Relaxed structures: P-3m1 Ta2C(10-10) on P42/nmc Nb4O5(101)

7 cells of Ta2C(10-10) on 2 of Nb4O5(101), with [1-21-1] along [1-1-1]; the film is strained by +2.4% and −0.8% in the plane and −0.7% along its normal. The learned potential PET-MAD placed the film on the substrate, for up to three pairs of terminations. DFT then relaxed up to 6 Å on each side of the interface, with the rest of the substrate held and the rest of the film rigid, and the same atoms of each slab alone.

The strained slab of P-3m1 Ta2C(10-10) alone (35 C and 70 Ta atoms), relaxed in r2SCAN+rVV10:
105
Lattice="6.6448 8.1972 0 -6.6448 8.1972 0 0 0 25.6" pbc="T T F"
Ta -2.821 5.623 6.786
Ta 0.027 6.794 6.786
Ta 2.875 7.965 6.786
Ta 5.722 9.136 6.786
Ta -4.72 10.307 6.786
Ta -1.872 11.478 6.786
Ta 0.976 12.649 6.786
C -0.897 4.998 7.35
C 1.951 6.169 7.35
C 4.798 7.34 7.35
C -5.643 8.511 7.35
C -2.796 9.682 7.35
C 0.052 10.853 7.35
C 2.9 12.024 7.35
Ta -1.843 3.264 8.245
Ta 1.004 4.435 8.245
Ta 3.852 5.606 8.245
Ta -3.742 7.948 8.245
Ta -0.894 9.119 8.245
Ta 1.954 10.29 8.245
Ta 0.055 14.974 8.245
Ta 0.531 1.477 9.276
Ta -1.368 6.162 9.276
Ta 1.48 7.332 9.276
Ta 4.328 8.504 9.276
Ta -3.266 10.846 9.276
Ta -0.419 12.017 9.276
Ta 2.429 13.188 9.276
C -2.285 4.339 10.109
C 0.563 5.51 10.109
C 3.411 6.681 10.109
C 6.258 7.852 10.109
C -4.184 9.023 10.109
C -1.336 10.194 10.109
C 1.512 11.365 10.109
Ta -0.377 3.746 10.982
Ta 2.47 4.917 10.982
Ta -5.124 7.259 10.982
Ta -2.276 8.43 10.982
Ta 0.572 9.601 10.982
Ta 3.42 10.772 10.982
Ta -1.327 14.285 10.982
Ta -2.761 5.518 11.912
Ta 0.087 6.689 11.912
Ta 2.935 7.86 11.912
Ta 5.782 9.031 11.912
Ta -4.659 10.202 11.912
Ta -1.812 11.373 11.912
Ta 1.036 12.544 11.912
C -0.854 4.91 12.8
C 1.994 6.081 12.8
C 4.841 7.252 12.8
C -5.601 8.423 12.8
C -2.753 9.594 12.8
C 0.095 10.765 12.8
C 2.943 11.936 12.8
Ta -1.795 3.129 13.687
Ta 1.053 4.3 13.687
Ta 3.901 5.471 13.687
Ta -3.693 7.813 13.687
Ta -0.845 8.984 13.687
Ta 2.002 10.155 13.687
Ta 0.104 14.839 13.687
Ta 0.566 1.39 14.612
Ta -1.333 6.074 14.612
Ta 1.515 7.245 14.612
Ta 4.363 8.416 14.612
Ta -3.231 10.758 14.612
Ta -0.383 11.929 14.612
Ta 2.465 13.1 14.612
C -2.273 4.315 15.493
C 0.574 5.486 15.493
C 3.422 6.657 15.493
C 6.27 7.828 15.493
C -4.172 8.999 15.493
C -1.324 10.17 15.493
C 1.524 11.341 15.493
Ta -0.339 3.654 16.297
Ta 2.509 4.825 16.297
Ta -5.085 7.167 16.297
Ta -2.238 8.338 16.297
Ta 0.61 9.509 16.297
Ta 3.458 10.68 16.297
Ta -1.288 14.193 16.297
Ta -2.716 5.396 17.323
Ta 0.132 6.567 17.323
Ta 2.979 7.738 17.323
Ta 5.827 8.909 17.323
Ta -4.615 10.08 17.323
Ta -1.767 11.251 17.323
Ta 1.081 12.422 17.323
C -0.807 4.824 18.224
C 2.041 5.995 18.224
C 4.888 7.166 18.224
C -5.553 8.337 18.224
C -2.706 9.508 18.224
C 0.142 10.679 18.224
C 2.99 11.85 18.224
Ta -1.736 3.049 18.765
Ta 1.112 4.22 18.765
Ta 3.959 5.391 18.765
Ta -3.635 7.733 18.765
Ta -0.787 8.904 18.765
Ta 2.061 10.075 18.765
Ta 0.162 14.759 18.765

The interface (35 C, 48 Nb, 60 O and 70 Ta atoms), relaxed in r2SCAN+rVV10:
213
Lattice="6.6448 8.1972 0 -6.6448 8.1972 0 0 0 38.4" pbc="T T F"
O 0.005 6.953 6.884
O 0.005 15.15 6.884
Nb 0.003 0.782 7.457
Nb 0.003 8.98 7.457
Nb -4.741 6.459 7.782
Nb -1.892 6.46 7.784
Nb 1.904 6.459 7.782
Nb 4.752 6.46 7.784
O -1.431 4.536 7.862
O 1.435 4.536 7.867
O -4.784 8.597 7.867
O -1.855 8.6 7.864
O 1.861 8.597 7.867
O 4.79 8.6 7.864
O -1.431 12.733 7.862
O 1.435 12.733 7.867
Nb 0.002 3.363 8.816
Nb -3.32 4.119 8.775
Nb 3.325 4.119 8.775
Nb 0.002 11.56 8.816
O -1.921 2.766 9.598
O 1.924 2.764 9.599
O -1.921 10.963 9.598
O 1.924 10.961 9.599
O -5.207 6.83 9.659
O -1.436 6.833 9.665
O 1.438 6.83 9.659
O 5.209 6.833 9.665
Nb -5.249 8.979 9.908
Nb -1.387 8.98 9.907
Nb 1.395 8.979 9.908
Nb 5.258 8.98 9.907
Nb -3.32 6.16 10.422
Nb 3.325 6.16 10.422
O 0.003 4.171 10.697
O -3.32 8.383 10.699
O 3.324 8.383 10.699
O 0.003 12.368 10.697
Nb 0.003 6.428 11.153
Nb 0.003 14.625 11.153
Nb -1.977 3.636 11.572
Nb 1.979 3.638 11.571
Nb -1.977 11.833 11.572
Nb 1.979 11.835 11.571
O -1.886 5.759 11.865
O 1.891 5.762 11.866
O -5.231 9.874 11.857
O -1.411 9.876 11.858
O 1.414 9.874 11.857
O 5.234 9.876 11.858
O -1.886 13.956 11.865
O 1.891 13.959 11.866
Nb 0 0.39 12.698
Nb 0 8.587 12.698
Nb -3.322 9.331 12.704
Nb 3.322 9.331 12.704
O -4.745 8.057 13.533
O -1.889 8.058 13.547
O 1.894 8.05 13.535
O 4.728 8.061 13.514
O 1.397 12.134 13.511
O -1.333 3.911 13.578
O 1.434 3.906 13.63
O -1.576 12.15 13.615
Nb -1.246 6.061 13.772
Nb 1.313 14.248 13.77
Nb 1.397 6.03 13.871
Nb -1.407 14.251 13.872
O -3.294 5.572 14.164
Nb 3.373 11.479 14.315
Nb -3.401 11.417 14.479
O 0.053 1.303 14.712
O -0.148 9.634 14.66
O 3.326 5.483 14.934
Nb -0.072 11.773 14.949
Nb 0.023 3.587 15.158
Nb 1.849 8.991 15.42
Nb 4.684 9.068 15.39
Nb -4.679 8.929 15.519
O 1.816 10.996 15.531
O -4.968 6.868 15.646
Nb -1.969 8.957 15.58
O -1.358 6.958 15.704
O 5.231 7.09 15.664
O 1.383 7.038 15.751
O -1.761 2.777 15.9
O -1.915 11.068 15.966
O 1.795 2.815 16.052
Nb -3.138 5.892 16.103
Nb 3.364 6.802 16.63
Nb 0.105 14.262 16.581
Nb 0.078 5.788 16.693
Nb 1.35 11.938 17.229
O 2.085 5.435 17.5
O -4.839 8.59 17.549
O 4.529 8.604 17.498
O 0.944 9.786 17.548
O -2.189 8.813 17.632
Nb -1.537 12.155 17.62
O -1.866 5.673 17.733
O -4.466 5.569 17.79
O 3.307 11.213 17.814
O -1.624 14.148 17.752
Nb 1.212 3.541 18.1
Nb -1.352 2.375 18.364
Nb -3.191 7.196 18.421
Nb 2.672 9.227 18.404
O -3.311 11.504 18.615
Ta 2.041 6.345 19.346
Ta 4.928 7.492 19.294
Ta -5.657 8.747 19.316
Ta -0.846 5.273 19.437
Ta -2.542 9.857 19.368
Ta 0.164 10.834 19.396
Ta 2.862 12.242 19.536
C 0.147 15.147 20.135
C -1.775 3.436 20.179
C 1.106 4.569 20.162
C 3.942 5.801 20.205
C -3.669 8.201 20.214
C -0.761 9.169 20.245
C 2.094 10.362 20.257
Ta 0.173 2.853 21.045
Ta 3.032 4.049 21.006
Ta -0.745 13.373 20.985
Ta -4.632 6.426 21.074
Ta -1.731 7.49 21.1
Ta 1.112 8.627 21.091
Ta 3.998 9.811 21.091
Ta -2.227 4.571 22.037
Ta 0.635 5.76 22.007
Ta 3.498 6.94 22.02
Ta 6.314 8.122 22.03
Ta -4.123 9.319 21.985
Ta -1.278 10.453 22.044
Ta 1.571 11.598 22.029
C -0.3 3.976 22.89
C 2.555 5.149 22.865
C -5.056 7.514 22.883
C -2.211 8.669 22.893
C 0.646 9.81 22.901
C 3.494 10.989 22.902
C -1.242 14.502 22.854
Ta -1.236 2.209 23.774
Ta 1.612 3.391 23.757
Ta -3.155 6.903 23.77
Ta -0.297 8.063 23.786
Ta 2.554 9.233 23.778
Ta -2.185 12.754 23.751
Ta 0.653 13.916 23.762
Ta -0.776 5.153 24.688
Ta 2.072 6.324 24.688
Ta 4.919 7.495 24.688
Ta -5.522 8.666 24.688
Ta -2.675 9.837 24.688
Ta 0.173 11.008 24.688
Ta 3.021 12.179 24.688
C -1.717 3.374 25.576
C 1.131 4.545 25.576
C 3.978 5.716 25.576
C -3.616 8.058 25.576
C -0.768 9.229 25.576
C 2.08 10.4 25.576
C 0.181 15.084 25.576
Ta 0.19 2.764 26.463
Ta 3.038 3.935 26.463
Ta -4.556 6.277 26.463
Ta -1.708 7.448 26.463
Ta 1.139 8.619 26.463
Ta 3.987 9.79 26.463
Ta -0.759 13.303 26.463
Ta -2.196 4.538 27.388
Ta 0.652 5.709 27.388
Ta 3.5 6.88 27.388
Ta 6.348 8.051 27.388
Ta -4.094 9.222 27.388
Ta -1.246 10.393 27.388
Ta 1.601 11.564 27.388
C -0.289 3.95 28.269
C 2.559 5.121 28.269
C -5.035 7.463 28.269
C -2.187 8.634 28.269
C 0.661 9.805 28.269
C 3.508 10.976 28.269
C -1.238 14.489 28.269
Ta -1.202 2.118 29.073
Ta 1.646 3.289 29.073
Ta -3.101 6.802 29.073
Ta -0.253 7.973 29.073
Ta 2.595 9.144 29.073
Ta -2.151 12.657 29.073
Ta 0.696 13.828 29.073
Ta -0.731 5.031 30.099
Ta 2.116 6.202 30.099
Ta 4.964 7.373 30.099
Ta -5.478 8.544 30.099
Ta -2.63 9.715 30.099
Ta 0.218 10.886 30.099
Ta 3.066 12.057 30.099
C -1.67 3.287 31
C 1.178 4.458 31
C 4.026 5.629 31
C -3.568 7.971 31
C -0.721 9.143 31
C 2.127 10.313 31
C 0.228 14.998 31
Ta 0.248 2.683 31.541
Ta 3.096 3.855 31.541
Ta -4.498 6.197 31.541
Ta -1.65 7.368 31.541
Ta 1.198 8.539 31.541
Ta 4.045 9.71 31.541
Ta -0.701 13.223 31.541

The interface (35 C, 48 Nb, 60 O and 70 Ta atoms), relaxed in r2SCAN+rVV10:
213
Lattice="6.6448 8.1972 0 -6.6448 8.1972 0 0 0 38.4" pbc="T T F"
Nb -3.317 11.901 7.128
Nb 3.328 11.901 7.128
O -1.736 2.719 7.524
O 1.744 2.716 7.525
O -1.736 10.916 7.524
O 1.744 10.914 7.525
O -5.113 6.924 7.623
O -1.528 6.926 7.625
O 1.532 6.924 7.623
O 5.117 6.926 7.625
Nb -5.342 8.874 8.113
Nb -1.296 8.878 8.112
Nb 1.303 8.874 8.113
Nb 5.348 8.878 8.112
Nb -3.316 6.135 8.356
Nb 3.329 6.135 8.356
O -3.318 8.601 8.485
O 3.327 8.601 8.485
O 0.004 4.318 8.936
O 0.004 12.515 8.936
Nb 0.003 6.439 8.99
Nb 0.003 14.636 8.99
Nb -1.851 3.69 9.463
Nb 1.859 3.691 9.458
Nb -1.851 11.887 9.463
Nb 1.859 11.888 9.458
O -1.936 5.794 9.841
O 1.944 5.795 9.838
O -1.936 13.991 9.841
O 1.944 13.992 9.838
O -5.211 9.928 9.905
O -1.427 9.928 9.903
O 1.434 9.928 9.905
O 5.218 9.928 9.903
Nb 0.003 0.404 10.684
Nb 0.003 8.602 10.684
Nb -3.32 9.368 10.708
Nb 3.325 9.368 10.708
O -1.435 3.985 11.504
O 1.436 3.984 11.502
O -4.737 8.065 11.499
O -1.906 8.066 11.498
O 1.907 8.065 11.499
O 4.739 8.066 11.498
O -1.435 12.182 11.504
O 1.436 12.181 11.502
Nb -1.362 6.087 11.824
Nb 1.369 6.086 11.821
Nb -1.362 14.284 11.824
Nb 1.368 14.283 11.821
Nb -3.322 11.53 12.268
Nb 3.323 11.53 12.268
O 0 1.405 12.62
O -3.322 5.504 12.62
O 3.322 5.504 12.62
O 0 9.603 12.62
Nb -0.013 11.717 12.874
Nb 0.016 3.592 13.009
Nb -4.649 9.011 13.445
Nb 1.959 8.991 13.448
Nb 4.69 9.034 13.395
Nb -1.959 8.974 13.468
O 1.879 11.068 13.642
O -1.895 2.977 13.741
O -5.181 7.074 13.742
O 5.188 7.067 13.716
O -1.891 11.087 13.685
O 1.905 2.916 13.789
O 1.405 7.02 13.778
O -1.431 7 13.872
Nb 0.025 13.924 14.395
Nb -3.323 6.46 14.554
Nb 3.282 6.514 14.553
Nb 0.066 5.767 14.755
O 1.975 13.257 14.826
O -1.927 13.381 15.161
O 5.281 9.397 15.309
O 2.013 5.127 15.398
O -5.215 9.177 15.473
O -1.33 9.289 15.522
O 1.379 9.404 15.455
Nb -1.313 3.415 15.643
Nb -1.397 11.453 15.621
Nb 1.392 11.528 15.561
Nb 1.55 3.279 15.828
O -1.805 5.37 15.766
O -3.247 10.675 16.017
Nb 3.369 8.99 16.117
O 3.393 11.101 16.25
O -0.149 14.977 16.213
O -3.808 6.975 16.393
O 0.418 6.973 16.585
Nb -3.381 8.83 16.732
Nb -0.066 0.388 16.807
O -0.084 2.584 17.004
Nb 4.69 6.31 17.038
Nb -0.027 9.113 17.072
O 1.382 12.875 17.055
O -1.637 12.517 17.341
O 4.689 8.462 17.463
O -1.657 7.897 17.644
O 2.24 3.659 17.837
O 1.921 8.981 17.801
Nb -0.854 6.004 18.049
Nb 1.907 6.977 18.094
Nb -3.731 4.873 18.274
Nb 0.081 11.983 18.252
Nb 1.307 1.853 18.509
C -1.79 4.27 18.909
C -0.744 10.165 18.923
C 3.837 6.457 18.984
C -6.43 7.994 18.996
C -3.626 9.046 19.029
C 0.894 5.443 19.072
C 2.087 11.377 19.12
Ta 2.823 4.588 19.522
Ta -1.739 8.444 19.697
Ta 1.225 9.573 19.809
Ta -4.636 7.321 19.88
Ta -0.842 14.361 19.856
Ta -0.032 3.82 20.007
Ta 3.932 10.842 19.983
Ta 3.446 7.719 20.708
Ta -0.364 0.851 20.787
Ta -2.299 5.569 20.811
Ta 0.575 6.703 20.812
Ta -1.234 11.278 20.773
Ta -4.069 10.189 20.913
Ta 1.528 12.568 20.856
C 2.501 6.029 21.636
C 5.349 7.235 21.645
C -0.376 4.955 21.729
C -5.077 8.417 21.681
C -2.175 9.543 21.668
C 0.631 10.734 21.677
C 3.451 11.956 21.722
Ta 4.4 5.436 22.523
Ta -0.31 8.976 22.536
Ta -1.283 3.138 22.611
Ta 1.58 4.314 22.557
Ta -3.143 7.815 22.563
Ta 2.52 10.139 22.581
Ta 0.617 14.849 22.561
Ta 4.878 8.389 23.443
Ta 1.083 1.388 23.492
Ta -3.665 4.898 23.491
Ta -0.811 6.071 23.496
Ta 2.046 7.244 23.475
Ta -2.699 10.751 23.484
Ta 0.138 11.916 23.481
C -1.749 4.294 24.367
C 1.099 5.465 24.367
C 3.947 6.636 24.367
C -3.647 8.978 24.367
C -0.799 10.149 24.367
C 2.048 11.32 24.367
C 0.15 16.005 24.367
Ta 0.159 3.684 25.254
Ta 3.006 4.855 25.254
Ta -4.588 7.198 25.254
Ta -1.74 8.368 25.254
Ta 1.108 9.54 25.254
Ta 3.956 10.711 25.254
Ta -0.79 14.224 25.254
Ta -0.333 0.804 26.146
Ta -2.231 5.488 26.146
Ta 0.616 6.659 26.146
Ta 3.464 7.83 26.146
Ta -4.13 10.172 26.146
Ta -1.282 11.343 26.146
Ta 1.566 12.514 26.146
C -0.319 4.879 27.036
C 2.529 6.05 27.036
C 5.377 7.221 27.036
C -5.065 8.392 27.036
C -2.217 9.563 27.036
C 0.631 10.734 27.036
C 3.478 11.905 27.036
Ta -1.261 3.119 27.908
Ta 1.587 4.29 27.908
Ta -3.16 7.803 27.908
Ta -0.312 8.974 27.908
Ta 2.536 10.145 27.908
Ta -2.21 13.659 27.908
Ta 0.638 14.83 27.908
Ta 1.1 1.369 28.829
Ta -3.646 4.882 28.829
Ta -0.799 6.053 28.829
Ta 2.049 7.224 28.829
Ta 4.897 8.395 28.829
Ta -2.697 10.737 28.829
Ta 0.151 11.908 28.829
C -1.731 4.27 29.704
C 1.117 5.441 29.704
C 3.964 6.612 29.704
C -3.63 8.954 29.704
C -0.782 10.125 29.704
C 2.066 11.296 29.704
C 0.167 15.98 29.704
Ta 0.187 3.654 30.567
Ta 3.035 4.826 30.567
Ta -4.559 7.168 30.567
Ta -1.711 8.339 30.567
Ta 1.136 9.51 30.567
Ta 3.984 10.681 30.567
Ta -0.762 14.194 30.567
Ta -0.33 0.817 31.362
Ta -2.229 5.501 31.362
Ta 0.619 6.672 31.362
Ta 3.467 7.843 31.362
Ta -4.127 10.185 31.362
Ta -1.279 11.356 31.362
Ta 1.569 12.527 31.362

The strained slab of P-3m1 Ta2C(10-10) alone (35 C and 70 Ta atoms), relaxed in r2SCAN+rVV10:
105
Lattice="6.6448 8.1972 0 -6.6448 8.1972 0 0 0 25.6" pbc="T T F"
C -1.676 4.156 6.69
C 1.171 5.327 6.69
C 4.019 6.498 6.69
C -3.575 8.84 6.69
C -0.727 10.011 6.69
C 2.121 11.182 6.69
C 0.222 15.866 6.69
Ta 0.168 3.718 7.415
Ta 3.016 4.889 7.416
Ta -4.578 7.231 7.416
Ta -1.73 8.402 7.416
Ta 1.118 9.573 7.416
Ta 3.965 10.744 7.416
Ta -0.781 14.257 7.416
Ta -0.272 0.692 8.243
Ta -2.17 5.376 8.243
Ta 0.678 6.547 8.243
Ta 3.526 7.718 8.243
Ta -4.069 10.06 8.243
Ta -1.221 11.231 8.243
Ta 1.627 12.402 8.242
C -0.286 4.838 9.2
C 2.562 6.009 9.2
C 5.409 7.18 9.2
C -5.032 8.351 9.2
C -2.185 9.522 9.2
C 0.663 10.693 9.2
C 3.511 11.864 9.2
Ta -1.217 3.054 10.115
Ta 1.631 4.224 10.115
Ta -3.115 7.738 10.115
Ta -0.267 8.909 10.115
Ta 2.58 10.08 10.115
Ta -2.166 13.593 10.115
Ta 0.682 14.764 10.115
Ta -3.602 4.833 10.988
Ta -0.755 6.004 10.988
Ta 2.093 7.175 10.988
Ta 4.941 8.346 10.988
Ta -5.501 9.517 10.988
Ta -2.653 10.688 10.988
Ta 0.195 11.859 10.988
C -1.696 4.238 11.891
C 1.152 5.409 11.891
C 4 6.58 11.891
C -3.594 8.922 11.891
C -0.746 10.093 11.891
C 2.101 11.264 11.891
C 0.203 15.948 11.891
Ta 0.212 3.628 12.779
Ta 3.06 4.799 12.779
Ta -4.535 7.142 12.779
Ta -1.687 8.312 12.779
Ta 1.161 9.483 12.779
Ta 4.009 10.655 12.779
Ta -0.737 14.168 12.779
Ta -0.28 0.748 13.67
Ta -2.178 5.432 13.67
Ta 0.669 6.603 13.67
Ta 3.517 7.774 13.67
Ta -4.077 10.116 13.67
Ta -1.229 11.287 13.67
Ta 1.619 12.458 13.67
C -0.266 4.823 14.56
C 2.582 5.994 14.56
C 5.43 7.165 14.56
C -5.012 8.336 14.56
C -2.164 9.507 14.56
C 0.684 10.678 14.56
C 3.531 11.849 14.56
Ta -1.208 3.063 15.432
Ta 1.64 4.234 15.432
Ta -3.107 7.747 15.432
Ta -0.259 8.918 15.432
Ta 2.589 10.089 15.432
Ta -2.157 13.603 15.432
Ta 0.69 14.774 15.432
Ta -3.593 4.826 16.354
Ta -0.746 5.997 16.354
Ta 2.102 7.168 16.354
Ta 4.95 8.339 16.354
Ta -5.492 9.51 16.354
Ta -2.644 10.681 16.354
Ta 0.204 11.852 16.354
C -1.678 4.214 17.228
C 1.169 5.385 17.228
C 4.017 6.556 17.228
C -3.577 8.898 17.228
C -0.729 10.069 17.228
C 2.119 11.24 17.228
C 0.22 15.924 17.228
Ta 0.24 3.598 18.091
Ta 3.088 4.77 18.091
Ta -4.506 7.112 18.091
Ta -1.658 8.283 18.091
Ta 1.189 9.454 18.091
Ta 4.037 10.625 18.091
Ta -0.709 14.138 18.091
Ta -0.277 0.761 18.886
Ta -2.175 5.445 18.886
Ta 0.672 6.616 18.886
Ta 3.52 7.787 18.886
Ta -4.074 10.129 18.886
Ta -1.226 11.3 18.886
Ta 1.621 12.471 18.886
